Relaxed surfaces of TiSeI (P21/c)

Miller indices refer to the conventional cell with roughly a = 6.8 Å, b = 7.5 Å, c = 6.6 Å, beta = 90.5°. A slab's termination, or an adsorbate's site, needn't be the most stable one. Unless it was free, the lattice is the bulk crystal's, which may come from another functional.

A (100) slab (8 I, 8 Se and 8 Ti atoms, net moment 8 μB), relaxed in r2SCAN+rVV10:
24
Lattice="6.5824 0 0 0 7.4869 0 0 0 24.953" pbc="T T F"
I 0.849 4.602 7.318
I 4.14 6.628 7.318
Se 0.955 0.985 7.712
Se 4.246 2.759 7.712
Ti 5.463 0.953 9.109
Ti 2.172 2.79 9.109
Ti 5.113 4.716 9.13
Ti 1.821 6.514 9.13
Se 3.031 4.732 10.544
Se 6.322 6.498 10.544
I 3.125 0.875 10.903
I 6.417 2.869 10.903
I 1.225 4.618 14.05
I 4.516 6.612 14.05
Se 1.319 0.988 14.409
Se 4.61 2.755 14.409
Ti 5.82 0.973 15.823
Ti 2.529 2.771 15.823
Ti 5.47 4.696 15.844
Ti 2.178 6.534 15.844
Se 3.396 4.728 17.241
Se 0.105 6.502 17.241
I 3.502 0.859 17.635
I 0.21 2.885 17.635
